Relaxed structures from a DFT study of the Σ11 (77-1)/(-5-57)[1-10] asymmetric tilt grain boundary in rock-salt MgO

They can include metastable forms and reference structures, such as a clean host or a free molecule. Learned potentials proposed many of the starting structures, and made any amorphous part.

One form of the boundary (71 Mg and 71 O atoms), relaxed in r2SCAN:
142
Lattice="2.9725 0 0 -1.4863 14.7881 0 -1.4863 6.8133 31.0931" pbc="T T T"
Mg 0 0 0
O 0 2.091 0.209
Mg 0 4.179 0.38
O 0 6.276 0.621
Mg 0 8.366 0.864
O 0 10.449 1.078
Mg 0 12.557 1.278
O 0 14.643 1.486
Mg 1.486 1.924 1.69
O 1.486 4.041 1.866
Mg 1.486 6.134 2.087
O 1.486 8.198 2.347
Mg 1.486 10.304 2.574
O 1.486 12.405 2.737
Mg -1.486 14.501 2.992
O 0 1.808 3.175
Mg 0 3.876 3.28
O 0 5.97 3.581
Mg 0 8.062 3.835
O 0 10.116 4.027
Mg 0 12.272 4.218
O 0 14.373 4.469
Mg 1.486 1.603 4.718
O 1.486 3.77 4.781
Mg 1.486 5.839 5.023
O 1.486 7.83 5.372
Mg 1.486 9.958 5.56
O 1.486 12.118 5.616
Mg 0 3.553 6.043
Mg -1.486 14.264 6.042
O 0 1.668 6.156
O 0 5.479 6.55
Mg 0 7.868 6.903
O 0 9.82 6.944
Mg 0 11.789 7.016
O 0 14.45 7.461
Mg 1.486 5.46 7.954
Mg -1.486 15.773 8.228
O 1.486 12.132 8.293
O 1.486 7.398 8.47
Mg 0 13.313 9.09
O 0 4.827 9.242
O 0 16.748 9.44
Mg 1.486 10.809 9.603
Mg 0 8.021 9.756
O -1.486 14.252 10.145
Mg 0 3.037 10.367
Mg 1.486 5.539 10.45
O 0 11.671 10.623
O 1.486 9.161 10.742
Mg 0 15.357 11.017
O 0 6.678 11.315
Mg -1.486 12.81 11.602
O 1.486 4.082 11.73
Mg 0 10.225 12.004
O -1.486 16.356 12.118
Mg 1.486 7.677 12.387
O 0 13.793 12.651
Mg 0 5.073 12.833
O 1.486 11.232 13.051
Mg 0 17.371 13.14
O 0 8.717 13.393
Mg -1.486 14.866 13.621
O 1.486 6.17 13.838
Mg 0 12.311 14.092
O 0 3.632 14.275
Mg 1.486 9.762 14.501
O 0 15.891 14.699
Mg 0 7.197 14.919
O -1.486 13.342 15.163
Mg 1.486 4.659 15.358
O 0 10.801 15.547
Mg -1.486 16.943 15.735
O 1.486 8.259 15.93
Mg 0 14.404 16.174
O 0 5.71 16.394
Mg -1.486 11.84 16.592
O 0 17.969 16.819
Mg 0 9.291 17.001
O -1.486 15.432 17.255
Mg 1.486 6.735 17.472
O 0 12.884 17.7
Mg 0 4.23 17.953
O -1.486 10.369 18.042
Mg 0 16.528 18.26
O 0 7.809 18.442
Mg -1.486 13.925 18.706
O 1.486 5.246 18.975
Mg 0 11.377 19.089
O -1.486 17.519 19.363
Mg 1.486 8.792 19.491
O 0 14.924 19.778
Mg 0 6.244 20.076
O -1.486 12.44 20.351
O 0 9.931 20.47
Mg -1.486 16.062 20.643
Mg 0 18.565 20.726
O 1.486 7.349 20.948
Mg 0 13.58 21.337
Mg -1.486 10.792 21.49
O 0 4.854 21.653
O 0 16.775 21.851
Mg 0 8.289 22.003
O -1.486 14.203 22.623
O -1.486 9.469 22.8
Mg 1.486 5.829 22.865
Mg -1.486 16.142 23.139
O 0 7.151 23.632
Mg 0 9.813 24.077
O 0 11.782 24.149
Mg 0 13.733 24.19
O 0 16.123 24.544
O 0 19.934 24.938
Mg 1.486 7.338 25.052
Mg 0 18.048 25.05
O -1.486 9.483 25.477
Mg -1.486 11.644 25.533
O -1.486 13.771 25.721
Mg -1.486 15.762 26.07
O -1.486 17.831 26.312
Mg -1.486 19.998 26.375
O 0 7.228 26.624
Mg 0 9.329 26.875
O 0 11.486 27.066
Mg 0 13.539 27.258
O 0 15.631 27.512
Mg 0 17.726 27.813
O 0 19.793 27.918
Mg 1.486 7.101 28.101
O -1.486 9.196 28.356
Mg -1.486 11.298 28.52
O -1.486 13.403 28.746
Mg -1.486 15.468 29.007
O -1.486 17.56 29.227
Mg -1.486 19.678 29.403
O 0 6.958 29.607
Mg 0 9.045 29.815
O 0 11.153 30.015
Mg 0 13.235 30.229
O 0 15.326 30.472
Mg 0 17.423 30.713
O 0 19.51 30.884

One form of the boundary (71 Mg and 71 O atoms), relaxed in r2SCAN:
142
Lattice="2.9725 0 0 -1.4863 14.7881 0 -1.4863 1.5538 31.105" pbc="T T T"
Mg -0.743 7.394 0
O -0.743 9.492 0.173
Mg -0.743 11.57 0.324
O -0.743 13.68 0.596
Mg 0.743 0.986 0.888
O 0.743 3.049 1.138
Mg 0.743 5.149 1.333
O 0.743 7.235 1.474
Mg 0.743 9.303 1.648
O 0.743 11.446 1.805
Mg 0.743 13.548 2.046
O 2.229 0.837 2.38
Mg 2.229 2.935 2.655
O 2.229 4.981 2.792
Mg -0.743 7.065 2.969
O -0.743 9.189 3.122
Mg -0.743 11.258 3.193
O -0.743 13.402 3.524
Mg 0.743 0.725 3.861
O 0.743 2.728 4.181
Mg 0.743 4.841 4.383
O 0.743 6.948 4.417
Mg 0.743 8.954 4.656
O 0.743 11.173 4.669
Mg 0.743 13.24 4.908
O 2.229 0.484 5.404
Mg 2.229 2.75 5.743
O 2.229 4.712 5.745
Mg -0.743 6.698 5.929
Mg -0.743 10.946 5.896
O -0.743 9.086 6.057
O -0.743 12.875 6.375
Mg -0.743 15.119 6.82
O 0.743 7.064 7.266
O 0.743 2.292 7.477
Mg 0.743 12.717 7.73
Mg -0.743 8.394 7.964
O 0.743 14.584 8.329
Mg 2.229 3.005 8.705
Mg 0.743 5.878 8.699
O -0.743 12.07 8.973
O 0.743 9.276 9.19
Mg 0.743 0.557 9.475
O -0.743 6.711 9.71
O 0.743 4.175 9.771
Mg -0.743 10.354 10.098
Mg 0.743 12.873 10.141
O 2.229 1.691 10.387
Mg 0.743 7.859 10.659
O -0.743 13.978 11.022
Mg -0.743 5.266 11.077
Mg 0.743 2.738 11.417
O 0.743 11.392 11.424
O -0.743 8.845 11.755
Mg 0.743 14.996 12.037
O 0.743 6.274 12.144
O -0.743 3.763 12.478
Mg -0.743 12.384 12.491
Mg 0.743 9.875 12.79
O 0.743 1.256 13.001
Mg -0.743 7.353 13.197
O 0.743 13.479 13.507
Mg 0.743 4.829 13.599
O -0.743 10.93 13.924
Mg -0.743 2.294 14.029
O 0.743 8.39 14.285
Mg -0.743 14.511 14.54
O -0.743 5.852 14.663
Mg 0.743 11.955 14.977
O 0.743 3.325 15.064
Mg -0.743 9.43 15.355
O -0.743 0.777 15.553
Mg 0.743 6.912 15.75
O -0.743 13.017 16.041
Mg -0.743 4.387 16.128
O 0.743 10.49 16.442
Mg 0.743 1.831 16.565
O -0.743 7.952 16.82
Mg 0.743 14.047 17.076
O 0.743 5.412 17.181
Mg -0.743 11.513 17.506
O -0.743 2.863 17.598
Mg 0.743 8.989 17.908
O -0.743 15.086 18.104
Mg -0.743 6.467 18.315
Mg 0.743 3.958 18.614
O 0.743 12.579 18.627
O -0.743 10.068 18.961
Mg -0.743 1.345 19.068
O 0.743 7.497 19.35
O -0.743 4.949 19.681
Mg -0.743 13.604 19.688
Mg 0.743 11.076 20.028
O 0.743 2.364 20.083
Mg -0.743 8.483 20.446
O -2.229 14.651 20.718
Mg -0.743 3.469 20.964
Mg 0.743 5.988 21.007
O -0.743 12.167 21.334
O 0.743 9.631 21.395
Mg -0.743 15.785 21.63
O -0.743 7.065 21.915
O 0.743 4.272 22.132
Mg -0.743 10.464 22.406
Mg -2.229 13.336 22.4
O -0.743 1.757 22.776
Mg 0.743 7.948 23.141
Mg -0.743 3.624 23.375
O -0.743 14.05 23.628
O -0.743 9.278 23.84
Mg 0.743 1.223 24.285
O 0.743 3.467 24.73
O 0.743 7.256 25.048
Mg 0.743 5.396 25.209
Mg 0.743 9.644 25.176
O -2.229 11.63 25.36
Mg -2.229 13.592 25.362
O -2.229 15.858 25.701
Mg -0.743 3.102 26.197
O -0.743 5.169 26.436
Mg -0.743 7.388 26.45
O -0.743 9.394 26.688
Mg -0.743 11.501 26.722
O -0.743 13.614 26.924
Mg -0.743 15.617 27.244
O 0.743 2.94 27.581
Mg 0.743 5.084 27.912
O 0.743 7.153 27.983
Mg 0.743 9.277 28.136
O -2.229 11.36 28.313
Mg -2.229 13.407 28.45
O -2.229 15.505 28.725
Mg -0.743 2.794 29.059
O -0.743 4.896 29.3
Mg -0.743 7.039 29.457
O -0.743 9.107 29.631
Mg -0.743 11.193 29.772
O -0.743 13.293 29.967
Mg -0.743 15.356 30.217
O 0.743 2.662 30.509
Mg 0.743 4.772 30.781
O 0.743 6.85 30.932

One form of the boundary (70 Mg and 70 O atoms), relaxed in r2SCAN:
140
Lattice="2.9725 0 0 -1.4863 14.7881 0 1.4863 5.1191 30.7642" pbc="T T T"
O 0 0 0
Mg 0 2.111 0.225
O 0 4.221 0.457
Mg 0 6.273 0.675
O 0 8.35 0.833
Mg 0 10.441 1.014
O 0 12.502 1.26
Mg 0 14.642 1.463
O 1.486 1.983 1.675
Mg 1.486 4.06 1.965
O 1.486 6.149 2.179
Mg 1.486 8.199 2.284
O 1.486 10.266 2.51
Mg 1.486 12.391 2.721
O 1.486 14.464 2.87
Mg 2.973 1.82 3.16
O 0 3.955 3.447
Mg 0 5.958 3.714
O 0 8.052 3.832
Mg 0 10.144 3.96
O 0 12.141 4.251
Mg 0 14.373 4.396
O 1.486 1.683 4.545
Mg 1.486 3.722 4.992
Mg 1.486 7.93 5.172
O 1.486 5.974 5.301
O 1.486 9.883 5.453
Mg 1.486 12.301 5.645
O 1.486 14.162 5.648
Mg 2.973 1.306 6.02
O 2.973 3.608 6.4
Mg 0 10.18 6.859
Mg 0 5.556 7.04
O 0 15.968 7.335
O 1.486 11.531 7.543
Mg 1.486 3.053 7.916
O 0 8.867 8.191
O 1.486 6.087 8.334
Mg 1.486 15.298 8.614
Mg 0 12.367 8.824
O 2.973 3.617 9.141
Mg 1.486 9.705 9.253
Mg 0 7.227 9.394
O 1.486 13.446 9.719
O 0 15.95 9.823
Mg 1.486 4.732 10.04
O 0 10.885 10.229
Mg 2.973 2.245 10.667
O 1.486 8.292 10.656
O 2.973 5.806 11.046
Mg 0 14.468 11.05
Mg 1.486 11.883 11.351
O 1.486 3.282 11.673
Mg 0 9.313 11.743
Mg 1.486 6.82 12.109
O 1.486 15.446 12.143
O 0 12.914 12.39
Mg 2.973 4.311 12.632
O 1.486 10.391 12.798
Mg 0 16.529 13.122
O 2.973 7.876 13.227
Mg 1.486 13.981 13.54
O 1.486 5.368 13.654
Mg 0 11.43 13.897
O 2.973 2.791 14.142
Mg 1.486 8.904 14.302
O 0 14.998 14.597
Mg 2.973 6.389 14.701
O 1.486 12.466 14.962
Mg 1.486 3.84 15.146
O 0 9.954 15.382
Mg 1.486 16.067 15.618
O 1.486 7.441 15.802
Mg 0 13.518 16.063
O 2.973 4.909 16.167
Mg 1.486 11.003 16.462
O 0 17.116 16.622
Mg 2.973 8.477 16.868
O 1.486 14.539 17.11
Mg 1.486 5.926 17.224
O 0 12.031 17.537
Mg 2.973 3.378 17.643
O 1.486 9.516 17.966
Mg 0 15.596 18.132
O 2.973 6.993 18.375
O 1.486 4.461 18.621
Mg 1.486 13.087 18.655
Mg 2.973 10.594 19.021
O 1.486 16.625 19.091
Mg 1.486 8.024 19.413
Mg 2.973 5.439 19.714
O 0 14.102 19.718
O 1.486 11.615 20.108
Mg 0 17.662 20.097
O 2.973 9.023 20.535
Mg 1.486 15.175 20.724
O 2.973 3.957 20.941
O 1.486 6.461 21.045
Mg 2.973 12.68 21.37
Mg 1.486 10.202 21.511
O 0 16.29 21.623
Mg 2.973 7.541 21.94
Mg 1.486 4.609 22.15
O 1.486 13.82 22.43
O 2.973 11.04 22.574
Mg 1.486 16.854 22.848
O 1.486 8.377 23.221
O 2.973 3.939 23.429
Mg 2.973 14.351 23.724
Mg 2.973 9.727 23.905
O 0 16.299 24.365
Mg 0 18.602 24.745
O 1.486 5.745 25.116
Mg 1.486 7.606 25.119
O 1.486 10.025 25.311
O 1.486 13.933 25.463
Mg 1.486 11.978 25.592
Mg 1.486 16.185 25.772
O 1.486 18.224 26.219
Mg 2.973 5.535 26.369
O 2.973 7.766 26.513
Mg 2.973 9.764 26.804
O 2.973 11.855 26.932
Mg 2.973 13.949 27.05
O 2.973 15.952 27.318
Mg 0 18.087 27.604
O 1.486 5.443 27.894
Mg 1.486 7.516 28.043
O 1.486 9.642 28.254
Mg 1.486 11.708 28.481
O 1.486 13.758 28.586
Mg 1.486 15.847 28.799
O 1.486 17.924 29.09
Mg 2.973 5.265 29.302
O 2.973 7.405 29.504
Mg 2.973 9.466 29.75
O 2.973 11.557 29.931
Mg 2.973 13.634 30.089
O 2.973 15.686 30.307
Mg 2.973 17.796 30.539
